Relaxed surfaces of TiGaSb (P4/nmm)

Miller indices refer to the conventional cell with roughly a = 3.8 Å, c = 8.0 Å. A slab's termination, or an adsorbate's site, needn't be the most stable one. Unless it was free, the lattice is the bulk crystal's, which may come from another functional.

A (001) slab (8 Ga, 8 Sb and 8 Ti atoms), relaxed in r2SCAN:
24
Lattice="5.335 0 0 0 5.3375 0 0 0 28.6959" pbc="T T F"
Sb 0 1.334 7.452
Sb 2.667 4.003 7.452
Ti 2.667 1.334 8.156
Ti 0 4.003 8.156
Ga 1.334 0 10.287
Ga 4.001 0 10.287
Ga 1.334 2.669 10.287
Ga 4.001 2.669 10.287
Ti 0 1.334 12.417
Ti 2.667 4.003 12.417
Sb 2.667 1.334 13.252
Sb 0 4.003 13.252
Sb 0 1.334 15.444
Sb 2.667 4.003 15.444
Ti 2.667 1.334 16.279
Ti 0 4.003 16.279
Ga 1.334 0 18.409
Ga 4.001 0 18.409
Ga 1.334 2.669 18.409
Ga 4.001 2.669 18.409
Ti 0 1.334 20.54
Ti 2.667 4.003 20.54
Sb 2.667 1.334 21.244
Sb 0 4.003 21.244
